Relaxed structures from a DFT study of the reaction Si-N + HF → Si-F + H-N of one molecule with one Si-N bond in hydrogenated amorphous silicon carbonitride (SiCN:H) with 21% H (modelled as Si46N32C26H28)

They can include metastable forms, forms that only their symmetry keeps from distorting, and reference structures, such as a clean host or a free molecule. Many lattices were held, and may come from another functional. Learned potentials proposed many of the starting structures, and made any amorphous part.

A cell of the film after the reaction (26 C, 1 F, 29 H, 32 N and 46 Si atoms), relaxed in r2SCAN+rVV10:
134
Lattice="10.6766 -0.1583 -0.1676 -0.1569 11.6929 0.0446 -0.16 0.0459 11.3852" pbc="T T T"
N 3.856 4.343 0
Si 2.199 3.935 0.186
Si 6.551 5.171 0.216
H 1.842 7.613 0.2
Si 3.722 9.545 0.194
C 6.684 11.16 0.194
C 3.648 11.344 0.313
H 7.445 0.351 0.436
N 5.638 6.675 0.494
Si 4.827 2.973 0.584
H 1.382 11.144 0.786
H 10.522 6.997 1.249
C 9.472 7.316 1.272
H 7.187 3.147 1.37
C 6.302 3.796 1.411
Si 9.337 9.132 1.441
H 1.738 4.003 1.58
N 4.884 9.092 1.552
H 9.815 0.647 1.709
N 3.873 2.122 1.76
Si 6.146 10.324 1.821
Si 3.94 0.391 2.018
H 8.947 6.667 1.971
Si 4.988 7.399 1.973
H 2.611 8.07 1.978
Si 1.006 11.194 2.195
H 2.598 6.36 2.304
H 0.473 1.877 2.409
C 7.741 9.525 2.394
C 0.024 0.884 2.52
H 6.086 4.034 2.457
C 3.137 7.287 2.535
N 0.062 9.761 2.457
H 6.248 0.865 2.628
H 3.838 2.649 2.64
H 6.923 6.072 2.719
H 3.949 4.938 2.898
C 5.631 0.015 2.979
H 8.065 10.341 3.076
N 2.503 11.507 3.136
C 6.277 6.747 3.296
Si 7.382 8.268 3.724
H 1.417 4.345 3.771
N 3.97 4.877 3.914
Si 10.384 8.996 3.854
Si 10.261 0.432 4.104
H 8.62 2.002 4.152
H 0.959 8.443 4.225
N 9.056 7.886 4.264
N 8.69 1.023 4.431
Si 2.919 7.696 4.369
H 1.476 1.937 4.674
Si 2.388 4.963 4.704
Si 5.22 5.852 4.688
N 9.961 10.423 4.683
H 6.223 1.988 4.807
Si 2.953 11.183 4.815
N 6.45 9.124 4.915
Si 5.856 0.554 4.982
N 1.773 6.594 5.14
C 3.284 9.391 5.089
N 0.691 1.605 5.234
N 4.355 7.193 5.186
H 7.517 6.55 5.604
Si 4.906 8.716 5.605
N 4.25 0.494 5.717
Si 8.766 7.278 5.87
N 1.736 11.126 5.998
H 2.171 3.071 6.148
Si 8.652 0.844 6.154
C 2.64 4.051 6.231
H 8.549 3.212 6.26
Si 9.966 9.859 6.353
C 5.517 5.245 6.482
Si 0.843 7.072 6.546
Si 6.992 9.698 6.481
C 6.917 11.599 6.491
N 9.933 6.25 6.63
N 0.624 8.805 6.583
Si 2.152 9.601 6.575
Si 1.048 0.69 6.665
H 6.482 4.748 6.657
N 8.905 2.429 6.806
C 8.541 8.832 6.946
C 10.064 -0.118 6.98
Si 4.272 3.972 7.128
H 7.671 6.008 7.318
C 5.531 8.822 7.358
Si 4.114 0.991 7.507
H 0.213 3.4 7.468
N 4.969 2.482 7.695
Si 5.549 6.861 7.744
Si 2.015 4.748 7.855
C 2.189 0.976 8.183
C 1.446 6.467 8.209
C 7.313 6.517 8.207
Si 6.941 0.308 8.312
N 0.809 3.626 8.274
C 2.769 9.514 8.325
Si 10.229 5.955 8.4
Si 8.901 2.684 8.527
N 3.452 4.37 8.619
Si 8.234 8.035 8.623
Si 4.579 9.791 8.623
Si 9.834 -0.111 8.784
N 9.051 4.427 8.792
C 5.004 11.594 8.787
N 7.339 1.94 8.937
Si 1.922 11.005 9.103
N 8.06 11.035 9.135
N 10.092 1.548 9.193
Si 1.088 2.232 9.219
Si 2.586 7.736 9.193
Si 5.833 2.688 9.3
C 4.371 6.863 9.268
Si 7.598 5.157 9.38
C 9.794 7.455 9.52
N 0.305 10.645 9.506
C 6.002 4.408 9.861
Si 4.296 5.094 9.861
C 7.277 8.373 10.242
N 4.681 9.296 10.301
Si 0.05 9.161 10.419
Si 5.524 7.81 10.467
Si 7.739 10.138 10.591
Si 5.106 0.208 10.653
N 5.088 1.95 10.679
N 1.692 2.518 10.778
F 1.195 5.143 10.822
C 1.894 8.502 10.911
N 7.93 5.635 11.004
Si 8.609 7.183 10.981
H 2.192 1.712 11.167
N 9.376 9.778 11.231

A cell of the film with the gas or its products, at a minimum along the reaction's path (26 C, 1 F, 29 H, 32 N and 46 Si atoms), relaxed in r2SCAN+rVV10:
134
Lattice="11.2932 -0.0652 0.0186 -0.0687 11.1147 0.2766 0.0202 0.2723 11.0325" pbc="T T T"
N 8.834 1.579 0.238
C 5.49 1.46 0.459
Si 1.474 2.782 0.519
N 8.258 5.856 0.45
Si 6.936 9.178 0.632
N 2.679 11.011 0.57
C 5.249 9.852 0.744
Si 9.904 2.878 0.828
C 4.555 4.506 0.853
Si 2.934 5.477 0.924
N 11.089 10.887 0.931
H 10.818 7.32 1.017
N 11.205 6.402 1.227
Si 4.324 8.265 1.173
H 9.191 8.963 1.309
C 8.533 9.849 1.343
C 6.002 7.366 1.411
N 0.107 2.352 1.536
Si 4.582 2.757 1.536
C 2.826 2.277 1.618
Si 5.731 0.135 1.794
Si 5.638 5.412 1.935
Si 2.802 0.48 1.961
Si 8.369 5.379 2.131
Si 0.024 0.703 2.196
H 10.587 4.296 2.167
C 9.578 3.945 2.312
N 6.99 4.397 2.303
H 2.494 2.771 2.541
N 7.064 0.379 2.697
N 3.519 8.358 2.731
C 2.258 5.769 2.842
Si 0.401 6.246 2.831
N 1.446 0.146 2.966
N 8.033 6.852 3.123
Si 8.439 10.726 3.053
C 4.21 11.143 3.165
Si 6.315 7.369 3.28
C 9.931 0.756 3.386
C 5.079 2.775 3.378
H 11.218 4.93 3.404
C 5.023 6.024 3.499
Si 6.856 3.285 3.642
Si 9.778 2.642 3.685
Si 3.465 6.907 3.679
Si 4.121 9.49 3.88
H 1.801 3.213 3.977
C 10.761 7.321 4.07
N 5.789 8.82 4.137
H 11.227 8.314 4.153
Si 4.625 1.179 4.313
N 8.203 2.575 4.34
Si 2.211 4.579 4.338
Si 4.858 4.391 4.369
Si 8.902 7.639 4.388
C 8.587 9.568 4.631
N 6.405 4.306 4.922
Si 1.793 11.065 4.947
N 2.847 9.669 5.105
Si 6.767 9.782 5.241
C 3.027 1.251 5.34
C 5.932 0.293 5.37
N 10.492 3.056 5.386
N 1.084 5.208 5.386
Si 9.712 10.989 5.38
H 6.746 0.999 5.542
H 2.629 2.251 5.481
N 3.588 4.49 5.473
N 3.439 7.166 5.477
Si 0.044 6.576 5.61
N 8.036 6.8 5.714
Si 8.857 2.636 5.933
H 0.275 0.977 6.045
Si 7.087 5.321 5.993
C 0.211 11.033 6
Si 2.586 8.447 6.295
H 5.491 0.132 6.367
H 3.279 0.891 6.351
N 8.922 0.896 6.432
Si 0.261 4.121 6.428
H 7.936 7.427 6.519
Si 3.899 5.87 6.578
C 0.854 7.887 6.595
H 6.756 9.13 6.582
N 8.084 4.032 6.676
H 0.085 8.637 6.806
H 0.38 10.485 6.934
N 5.702 5.795 7.026
C 10.657 5.53 7.112
H 6.651 3.207 7.157
F 5.842 2.666 7.263
Si 9.223 4.669 7.772
Si 0.794 6.569 7.889
N 1.172 3.625 7.972
H 6.886 7.845 8.046
C 2.676 6.043 8.104
C 3.151 8.867 8.098
Si 8.884 1.072 8.176
H 4.252 8.906 8.191
Si 6.616 6.439 8.347
H 2.811 9.891 8.314
C 9.676 2.791 8.356
H 4.545 3.357 8.412
H 6.518 1.154 8.534
N 8.209 5.7 8.71
Si 2.51 4.448 8.993
N 7.367 1.183 9.099
H 4.313 0.427 9.174
H 9.051 2.912 9.244
Si -0.001 3.122 9.165
N 4.161 3.832 9.237
H 10.49 10.643 9.236
Si 2.556 7.546 9.364
N 9.624 11.084 9.54
C 0.654 7.21 9.58
H 8.125 8.845 9.625
H 1.067 10.66 9.644
H -0.025 8.067 9.679
N 5.899 6.223 9.873
N 1.063 2.104 10.127
Si 5.405 4.565 10.245
Si 8.433 4.941 10.247
N 7.031 3.813 10.33
N 7.397 8.578 10.274
C 10.293 4.357 10.429
Si 1.219 0.427 10.556
Si 7.179 2.108 10.595
H 4.338 7.018 10.562
Si 4.415 0.382 10.655
C 1.782 4.767 10.842
Si 0.237 5.822 10.784
Si 9.568 0.228 11.011
Si 6.961 7.094 10.959
C 3.408 7.399 11.036

A cell of the film with the gas or its products, at a minimum along the reaction's path (26 C, 1 F, 29 H, 32 N and 46 Si atoms), relaxed in r2SCAN+rVV10:
134
Lattice="11.2932 -0.0652 0.0186 -0.0687 11.1147 0.2766 0.0202 0.2723 11.0325" pbc="T T T"
N 8.886 1.517 0.264
C 5.521 1.433 0.444
N 8.243 5.865 0.442
Si 1.477 2.784 0.492
N 2.697 11.015 0.53
Si 6.938 9.114 0.623
C 4.597 4.475 0.744
C 5.259 9.831 0.726
Si 9.931 2.858 0.826
Si 2.96 5.452 0.877
N 11.122 10.853 0.911
H 10.771 7.347 1.016
Si 4.325 8.249 1.148
N 11.162 6.431 1.219
H 9.198 8.908 1.302
C 8.548 9.801 1.318
C 6.003 7.353 1.378
N 0.126 2.336 1.528
Si 4.594 2.752 1.475
C 2.838 2.269 1.575
Si 5.735 0.098 1.778
Si 2.811 0.475 1.928
Si 5.642 5.374 1.874
Si 8.374 5.374 2.121
Si 0.038 0.686 2.175
H 10.599 4.285 2.154
C 9.587 3.935 2.295
N 6.999 4.379 2.283
H 2.522 2.767 2.502
N 7.074 0.342 2.67
N 3.516 8.343 2.702
C 2.253 5.755 2.801
Si 0.395 6.265 2.81
N 1.461 0.135 2.939
Si 8.455 10.7 3.029
N 8.042 6.845 3.095
C 4.211 11.126 3.138
C 5.074 2.762 3.322
Si 6.317 7.341 3.255
C 9.939 0.74 3.361
H 11.19 4.959 3.386
C 5.021 5.993 3.446
Si 6.848 3.267 3.625
Si 3.462 6.886 3.641
Si 9.784 2.627 3.668
H 1.779 3.208 3.939
Si 4.117 9.472 3.852
C 10.764 7.34 4.056
H 11.218 8.338 4.142
N 5.788 8.806 4.106
Si 4.619 1.177 4.271
N 8.2 2.552 4.304
Si 4.839 4.367 4.329
Si 2.192 4.574 4.301
Si 8.9 7.638 4.371
C 8.587 9.566 4.614
N 6.362 4.236 4.936
Si 1.797 11.059 4.921
N 2.857 9.668 5.083
Si 6.763 9.787 5.202
C 5.923 0.304 5.347
C 3.027 1.253 5.306
H 2.62 2.251 5.438
N 10.496 3.038 5.36
N 3.57 4.482 5.431
N 1.07 5.209 5.352
N 3.419 7.153 5.431
Si 9.711 10.991 5.363
H 6.738 1.005 5.545
Si 0.052 6.591 5.591
N 7.997 6.818 5.671
Si 8.835 2.662 5.903
Si 7.073 5.309 5.945
H 0.278 0.987 6.005
C 0.215 11.037 5.976
H 3.277 0.898 6.319
Si 2.596 8.44 6.266
N 8.918 0.909 6.416
Si 0.237 4.13 6.394
H 7.738 7.505 6.387
Si 3.9 5.868 6.535
H 6.74 9.141 6.55
N 8.18 4.121 6.554
C 0.865 7.902 6.578
H 5.391 11.228 6.607
H 0.097 8.655 6.779
N 5.694 5.925 6.907
H 0.39 10.503 6.917
C 10.671 5.561 7.097
Si 9.233 4.702 7.721
N 1.111 3.62 7.94
Si 0.797 6.589 7.873
H 6.96 7.826 8.031
C 2.673 6.025 8.088
C 3.18 8.845 8.067
Si 8.888 1.083 8.156
H 4.282 8.87 8.159
Si 6.623 6.425 8.284
H 2.852 9.873 8.284
C 9.639 2.805 8.354
F 5.923 3.892 8.431
H 6.5 1.017 8.621
H 4.127 3.075 8.558
N 8.215 5.663 8.716
Si 2.378 4.444 8.987
H 4.355 0.408 9.147
N 7.375 1.201 9.109
Si 11.256 3.05 9.164
H 10.478 10.618 9.183
H 9.046 2.921 9.258
H 7.215 3.593 9.329
Si 2.571 7.533 9.339
N 3.838 3.621 9.372
N 9.633 11.081 9.512
C 0.662 7.223 9.569
H 8.065 8.796 9.564
H 1.085 10.669 9.604
H 0 8.093 9.668
N 5.869 6.164 9.789
Si 5.311 4.471 9.986
N 1.026 2.105 10.109
N 7.361 8.534 10.241
Si 8.558 4.994 10.263
N 7.201 3.749 10.359
C 10.325 4.356 10.429
Si 1.231 0.429 10.521
H 4.351 7.008 10.528
Si 4.437 0.361 10.632
Si 7.243 2 10.679
C 1.744 4.788 10.85
Si 0.239 5.85 10.792
Si 6.907 7.04 10.903
C 3.423 7.386 11.006
Si 9.537 11.285 11.271

A cell of the film after the reaction (26 C, 1 F, 29 H, 32 N and 46 Si atoms), relaxed in r2SCAN+rVV10:
134
Lattice="11.2932 -0.0652 0.0186 -0.0687 11.1147 0.2766 0.0202 0.2723 11.0325" pbc="T T T"
N 8.882 1.514 0.225
C 5.509 1.442 0.41
N 8.275 5.891 0.439
Si 1.471 2.784 0.481
N 2.691 11.013 0.515
Si 6.934 9.131 0.61
H 7.134 3.684 0.73
C 5.255 9.837 0.713
Si 9.926 2.852 0.802
C 4.596 4.478 0.756
Si 2.964 5.453 0.868
N 11.116 10.854 0.894
H 10.791 7.347 1.003
Si 4.326 8.252 1.139
N 11.171 6.427 1.213
H 9.188 8.912 1.295
C 8.543 9.809 1.309
C 6.005 7.355 1.379
N 0.118 2.335 1.515
Si 4.577 2.752 1.468
C 2.827 2.267 1.568
Si 5.734 0.114 1.754
Si 2.806 0.471 1.913
Si 5.623 5.409 1.882
H 10.594 4.287 2.118
Si 8.393 5.412 2.122
Si 0.033 0.683 2.16
C 9.583 3.942 2.275
N 7.002 4.419 2.297
H 2.509 2.762 2.496
N 7.071 0.362 2.65
N 3.521 8.347 2.696
C 2.253 5.763 2.8
Si 0.394 6.264 2.808
N 1.456 0.129 2.924
Si 8.447 10.711 3.017
N 8.043 6.866 3.095
C 4.212 11.133 3.121
C 9.936 0.745 3.348
C 5.075 2.768 3.309
Si 6.317 7.357 3.26
H 11.19 4.954 3.375
C 5.022 6.006 3.462
Si 6.846 3.273 3.628
Si 3.46 6.895 3.646
Si 9.79 2.636 3.651
Si 4.119 9.481 3.842
H 1.768 3.217 3.929
C 10.755 7.341 4.053
H 11.211 8.339 4.135
N 5.788 8.819 4.106
Si 4.618 1.182 4.257
N 8.207 2.564 4.289
Si 4.831 4.369 4.325
Si 2.186 4.58 4.295
Si 8.892 7.648 4.38
C 8.58 9.577 4.612
N 6.35 4.229 4.938
Si 1.795 11.06 4.907
N 2.858 9.671 5.074
Si 6.761 9.797 5.206
C 5.924 0.318 5.338
C 3.023 1.258 5.287
N 10.506 3.044 5.344
N 1.068 5.22 5.347
H 2.613 2.255 5.415
N 3.562 4.482 5.427
N 3.427 7.158 5.437
Si 9.711 11 5.351
H 6.739 1.021 5.524
Si 0.048 6.599 5.589
N 7.962 6.824 5.667
Si 8.847 2.67 5.888
H 0.279 0.996 5.984
Si 7.064 5.297 5.951
C 0.215 11.044 5.961
H 5.465 0.136 6.325
H 3.271 0.907 6.302
Si 2.597 8.447 6.264
N 8.922 0.918 6.398
Si 0.239 4.139 6.39
H 7.706 7.501 6.392
N 8.191 4.127 6.53
Si 3.89 5.863 6.541
C 0.862 7.913 6.571
H 6.734 9.154 6.555
H 0.095 8.669 6.762
H 0.389 10.516 6.906
N 5.681 5.848 6.951
C 10.665 5.57 7.093
Si 9.232 4.691 7.713
N 1.117 3.63 7.933
Si 0.79 6.602 7.869
H 6.952 7.786 8.023
Si 8.89 1.101 8.135
C 2.66 6.04 8.077
C 3.177 8.857 8.064
H 4.278 8.885 8.157
C 9.646 2.819 8.333
Si 6.622 6.387 8.302
H 2.846 9.884 8.282
H 6.502 1.23 8.519
H 4.218 3.181 8.468
F 6.144 3.781 8.64
N 8.206 5.623 8.72
Si 2.401 4.455 8.973
H 4.341 0.401 9.126
N 7.367 1.253 9.056
H 8.993 2.967 9.194
Si 11.259 3.061 9.157
H 10.431 10.584 9.155
N 3.91 3.695 9.295
Si 2.57 7.541 9.332
N 9.612 11.085 9.494
C 0.662 7.229 9.568
H 8.059 8.813 9.553
H 1.075 10.673 9.586
H -0.001 8.097 9.678
N 5.893 6.157 9.816
Si 5.39 4.448 10.014
N 1.029 2.108 10.097
N 7.355 8.549 10.229
Si 8.552 4.981 10.264
C 10.33 4.357 10.418
Si 1.225 0.429 10.505
H 4.357 7.001 10.519
Si 4.43 0.363 10.61
Si 7.238 2.036 10.611
N 7.199 3.812 10.715
C 1.756 4.784 10.836
Si 0.245 5.847 10.782
Si 6.929 7.054 10.905
C 3.429 7.386 10.996
Si 9.531 11.289 11.253

A cell of the film with the gas or its products, at a minimum along the reaction's path (26 C, 1 F, 29 H, 32 N and 46 Si atoms), relaxed in r2SCAN+rVV10:
134
Lattice="11.2932 -0.0652 0.0186 -0.0687 11.1147 0.2766 0.0202 0.2723 11.0325" pbc="T T T"
N 8.818 1.528 0.191
C 5.467 1.416 0.415
N 8.251 5.818 0.415
Si 1.462 2.724 0.5
Si 6.926 9.123 0.612
N 2.658 10.949 0.558
C 5.238 9.804 0.715
Si 9.891 2.817 0.797
C 4.55 4.468 0.829
Si 2.926 5.43 0.913
N 11.075 10.831 0.895
H 10.856 7.291 0.975
N 11.186 6.356 1.204
Si 4.314 8.227 1.169
H 9.2 8.891 1.243
C 8.542 9.776 1.303
C 5.994 7.324 1.396
N 0.096 2.287 1.515
Si 4.569 2.714 1.488
C 2.816 2.219 1.597
Si 5.732 0.093 1.738
Si 2.799 0.419 1.939
Si 5.635 5.381 1.916
H 10.598 4.253 2.098
Si 8.383 5.353 2.097
Si 0.024 0.631 2.168
C 9.59 3.909 2.271
N 6.997 4.39 2.296
H 2.491 2.722 2.518
N 7.102 0.334 2.57
N 3.524 8.335 2.747
C 2.257 5.76 2.82
Si 0.392 6.216 2.809
Si 8.456 10.663 3.009
N 8.048 6.829 3.082
C 4.223 11.1 3.134
N 1.379 11.168 3.218
C 5.081 2.752 3.303
Si 6.331 7.329 3.273
C 9.936 0.702 3.36
H 11.226 4.886 3.369
C 5.032 5.985 3.494
Si 9.806 2.603 3.641
Si 6.856 3.262 3.607
Si 3.474 6.873 3.675
H 1.712 3.248 3.867
Si 4.161 9.461 3.882
C 10.748 7.277 4.058
H 11.204 8.275 4.143
N 5.813 8.793 4.133
Si 4.641 1.174 4.241
N 8.222 2.558 4.274
Si 4.838 4.337 4.333
Si 2.183 4.572 4.295
Si 8.887 7.593 4.377
C 8.594 9.526 4.619
H 6.934 1.012 4.791
N 6.353 4.177 4.949
Si 1.811 11.03 4.927
H 2.545 2.271 5.014
C 6.113 0.409 5.175
C 2.998 1.304 5.191
N 2.952 9.684 5.2
Si 6.787 9.783 5.224
N 10.513 2.998 5.343
N 3.559 4.44 5.427
N 1.075 5.182 5.368
Si 9.725 10.953 5.355
N 3.436 7.119 5.472
Si 0.031 6.54 5.599
N 7.953 6.76 5.666
Si 8.85 2.613 5.881
H 0.292 0.942 6.022
Si 7.068 5.223 5.981
C 0.231 10.996 5.981
H 6.067 0.606 6.245
H 3.131 1.258 6.277
Si 2.589 8.383 6.317
N 8.925 0.865 6.383
Si 0.256 4.074 6.395
H 7.761 7.418 6.429
N 8.172 4.039 6.574
Si 3.888 5.803 6.56
C 0.85 7.848 6.582
H 6.703 9.193 6.591
H 4.028 10.58 6.698
H 0.093 8.599 6.826
H 0.394 10.451 6.918
N 5.681 5.713 7.013
C 10.668 5.488 7.103
F 4.363 10.984 7.495
Si 9.226 4.634 7.736
N 1.161 3.557 7.942
Si 0.797 6.512 7.871
H 6.858 7.787 8.005
Si 8.863 1.048 8.123
C 2.669 5.964 8.09
C 3.105 8.753 8.138
C 9.657 2.75 8.335
Si 6.604 6.377 8.317
H 4.198 8.821 8.269
H 4.532 3.275 8.392
H 2.735 9.757 8.379
H 6.477 0.862 8.568
N 8.196 5.644 8.68
N 7.329 1.188 9.022
Si 2.496 4.371 8.97
H 4.259 0.407 9.18
H 9.038 2.867 9.228
Si 11.277 3 9.156
N 4.164 3.763 9.213
H 10.44 10.575 9.179
Si 2.536 7.448 9.375
N 9.592 11.044 9.493
C 0.644 7.138 9.567
H 8.114 8.794 9.603
H 1.058 10.614 9.611
H -0.018 8.008 9.668
N 5.885 6.178 9.846
N 1.056 2.053 10.104
Si 5.403 4.523 10.223
Si 8.427 4.895 10.22
N 7.371 8.534 10.239
N 7.023 3.774 10.323
C 10.285 4.301 10.406
Si 1.208 0.373 10.528
Si 7.155 2.065 10.55
Si 4.388 0.333 10.636
H 4.329 6.98 10.564
C 1.776 4.709 10.83
Si 0.223 5.759 10.767
Si 6.947 7.049 10.929
C 3.395 7.349 11.041
Si 9.484 11.291 11.245

A cell of the film with the gas or its products, at a minimum along the reaction's path (26 C, 1 F, 29 H, 32 N and 46 Si atoms), relaxed in r2SCAN+rVV10:
134
Lattice="11.2932 -0.0652 0.0186 -0.0687 11.1147 0.2766 0.0202 0.2723 11.0325" pbc="T T T"
N 8.784 1.539 0.175
C 5.458 1.406 0.4
N 8.225 5.806 0.416
Si 1.447 2.73 0.471
N 2.632 10.951 0.52
Si 6.911 9.094 0.622
C 5.228 9.8 0.692
Si 9.878 2.837 0.776
C 4.539 4.465 0.815
Si 2.914 5.436 0.887
N 11.039 10.845 0.877
H 10.811 7.289 0.973
Si 4.312 8.212 1.138
N 11.191 6.37 1.189
H 9.168 8.918 1.286
C 8.499 9.795 1.333
C 5.991 7.309 1.397
N 0.076 2.299 1.486
Si 4.551 2.707 1.483
C 2.797 2.223 1.567
Si 5.707 0.086 1.739
Si 2.768 0.423 1.905
Si 5.622 5.367 1.913
H 10.571 4.262 2.091
Si 8.351 5.336 2.095
Si 11.287 0.582 2.164
C 9.566 3.908 2.258
N 6.97 4.359 2.295
H 2.47 2.716 2.492
N 7.04 0.355 2.638
N 3.503 8.301 2.692
C 2.24 5.728 2.802
Si 0.378 6.213 2.797
N 1.416 0.091 2.914
Si 8.406 10.684 3.026
N 8.026 6.812 3.075
C 4.182 11.091 3.107
C 9.908 0.71 3.339
C 5.044 2.722 3.314
Si 6.304 7.313 3.267
H 11.189 4.895 3.36
C 5.014 5.962 3.489
Si 9.78 2.602 3.622
Si 6.823 3.221 3.607
Si 3.455 6.857 3.651
Si 4.101 9.442 3.831
H 1.762 3.175 3.928
C 10.733 7.286 4.04
H 11.188 8.286 4.118
N 5.77 8.785 4.084
Si 4.595 1.128 4.252
N 8.2 2.542 4.266
Si 4.818 4.319 4.336
Si 2.179 4.538 4.291
Si 8.869 7.591 4.361
C 8.556 9.533 4.607
Si 1.767 11.014 4.896
N 6.333 4.15 4.95
N 2.833 9.626 5.058
Si 6.734 9.743 5.208
C 5.907 0.272 5.325
C 2.999 1.206 5.281
N 10.498 3.017 5.323
N 1.064 5.185 5.338
Si 9.693 10.956 5.334
H 2.593 2.203 5.416
N 3.547 4.438 5.438
N 3.429 7.125 5.444
H 6.729 0.975 5.482
Si 0.033 6.555 5.577
N 7.936 6.751 5.651
Si 8.844 2.63 5.852
H 0.257 0.949 5.972
Si 7.05 5.218 5.962
C 0.19 10.997 5.951
H 3.245 0.845 6.293
Si 2.582 8.413 6.262
N 8.913 0.889 6.369
Si 0.246 4.092 6.376
H 7.705 7.428 6.386
Si 3.877 5.824 6.539
H 6.691 9.056 6.519
N 8.157 4.038 6.571
C 0.85 7.861 6.559
H 5.409 11.214 6.601
H 0.089 8.617 6.776
H 0.354 10.475 6.901
N 5.672 5.714 7
C 10.663 5.509 7.082
Si 9.224 4.655 7.716
N 1.163 3.591 7.925
Si 0.79 6.544 7.853
H 6.843 7.789 7.977
Si 8.876 1.108 8.09
C 2.666 6.007 8.067
C 3.137 8.84 8.063
H 4.234 8.93 8.168
H 6.646 1.939 8.298
C 9.669 2.778 8.326
H 4.517 3.393 8.316
Si 6.601 6.382 8.297
H 2.757 9.851 8.274
F 6.255 10.266 8.575
N 8.189 5.65 8.664
N 7.242 1.341 8.884
H 6.614 11.22 8.896
Si 2.487 4.414 8.95
H 4.233 0.401 9.127
Si 11.287 3.024 9.138
H 9.062 2.892 9.225
N 4.154 3.793 9.186
H 9.707 10.156 9.179
Si 2.55 7.516 9.326
H 7.205 8.948 9.368
C 0.649 7.177 9.546
N 9.463 11.086 9.514
H -0.028 8.034 9.648
H 0.996 10.614 9.579
N 5.877 6.193 9.825
N 1.039 2.059 10.08
Si 5.385 4.545 10.208
Si 8.424 4.914 10.203
N 7.005 3.793 10.294
N 7.452 8.519 10.26
C 10.281 4.323 10.389
Si 1.167 0.37 10.489
H 4.324 6.973 10.525
Si 4.367 0.318 10.597
Si 7.134 2.105 10.563
Si 0.225 5.789 10.745
C 1.766 4.72 10.801
Si 6.935 7.051 10.916
C 3.395 7.353 11
Si 9.441 11.294 11.26

A cell of the film after the reaction (26 C, 1 F, 29 H, 32 N and 46 Si atoms), relaxed in r2SCAN+rVV10:
134
Lattice="11.2932 -0.0652 0.0186 -0.0687 11.1147 0.2766 0.0202 0.2723 11.0325" pbc="T T T"
N 8.831 1.548 0.192
C 5.504 1.425 0.414
N 8.261 5.814 0.418
Si 1.487 2.749 0.481
N 2.68 10.971 0.531
Si 6.944 9.128 0.617
C 5.256 9.816 0.722
Si 9.912 2.836 0.796
C 4.572 4.473 0.816
Si 2.942 5.44 0.905
N 11.085 10.857 0.91
H 10.813 7.273 0.983
N 11.193 6.354 1.203
Si 4.333 8.229 1.165
H 9.2 8.936 1.279
C 8.539 9.82 1.313
C 6.017 7.337 1.397
N 0.127 2.312 1.504
Si 4.595 2.724 1.485
C 2.84 2.232 1.582
Si 5.761 0.115 1.749
Si 2.821 0.434 1.92
Si 5.658 5.371 1.911
H 10.611 4.252 2.129
Si 8.399 5.342 2.097
Si 0.033 0.667 2.166
C 9.602 3.905 2.281
N 7.014 4.372 2.301
H 2.514 2.736 2.503
N 7.079 0.343 2.678
N 3.523 8.337 2.742
C 2.272 5.732 2.791
Si 0.409 6.216 2.804
N 1.468 0.076 2.935
Si 8.462 10.696 3.021
N 8.08 6.821 3.075
C 4.237 11.109 3.13
C 5.097 2.746 3.317
Si 6.362 7.31 3.271
C 9.951 0.732 3.359
H 11.215 4.91 3.385
C 5.043 5.983 3.478
Si 6.878 3.249 3.629
Si 9.802 2.618 3.668
Si 3.466 6.859 3.664
Si 4.244 9.445 3.816
H 1.798 3.199 3.911
C 10.788 7.308 4.045
H 11.23 8.314 4.099
N 5.855 8.785 4.118
Si 4.653 1.176 4.248
N 8.229 2.544 4.32
Si 4.859 4.343 4.34
Si 2.221 4.555 4.298
Si 8.923 7.599 4.366
C 8.625 9.545 4.588
N 6.374 4.19 4.949
Si 1.774 11.092 4.914
N 3.053 9.752 5.239
Si 6.826 9.767 5.228
C 5.939 0.28 5.344
C 3.033 1.271 5.274
H 2.631 2.274 5.346
N 1.096 5.18 5.338
Si 9.723 10.97 5.347
N 10.535 3.014 5.355
N 3.591 4.427 5.446
N 3.366 7.074 5.397
H 6.756 0.991 5.511
Si 0.131 6.599 5.578
N 7.96 6.788 5.648
H 3.681 10.319 5.829
Si 8.887 2.639 5.925
H 0.285 0.957 6.033
Si 7.081 5.249 5.974
C 0.224 11.017 5.972
H 3.243 0.99 6.321
N 8.939 0.867 6.389
Si 0.269 4.121 6.392
H 7.733 7.463 6.386
Si 3.916 5.846 6.526
C 0.996 7.876 6.546
Si 2.845 8.405 6.494
N 8.201 4.088 6.569
H 6.897 9.18 6.587
H 5.445 11.224 6.627
H 0.253 8.649 6.774
F 4.565 8.525 6.863
H 0.405 10.449 6.889
N 5.706 5.728 7.004
C 10.705 5.562 7.075
Si 9.26 4.723 7.704
N 1.184 3.629 7.946
Si 0.835 6.579 7.855
H 6.883 7.826 7.996
Si 8.895 1.063 8.124
C 2.709 6.067 8.095
C 9.693 2.782 8.284
H 4.549 3.398 8.326
Si 6.615 6.423 8.302
C 2.705 9.074 8.319
H 1.81 9.69 8.437
H 6.505 0.972 8.518
H 3.577 9.664 8.62
N 8.221 5.689 8.678
N 7.361 1.215 9.014
Si 2.52 4.455 8.959
H 4.339 0.413 9.144
H 9.021 2.942 9.131
Si 0.002 3.104 9.126
N 4.18 3.806 9.189
H 10.452 10.585 9.196
Si 2.488 7.563 9.421
N 9.609 11.066 9.504
C 0.621 7.151 9.57
H 8.121 8.812 9.589
H 0.992 10.656 9.637
H 11.234 7.942 9.686
N 5.904 6.204 9.836
N 1.067 2.08 10.091
Si 5.422 4.551 10.203
Si 8.446 4.912 10.203
N 7.039 3.795 10.299
N 7.407 8.544 10.253
C 10.295 4.309 10.401
Si 1.206 0.409 10.53
Si 7.183 2.092 10.539
H 4.322 7.004 10.533
Si 4.422 0.343 10.625
C 1.796 4.736 10.812
Si 0.227 5.77 10.758
Si 6.968 7.057 10.927
C 3.405 7.37 11.046
Si 9.495 11.314 11.252
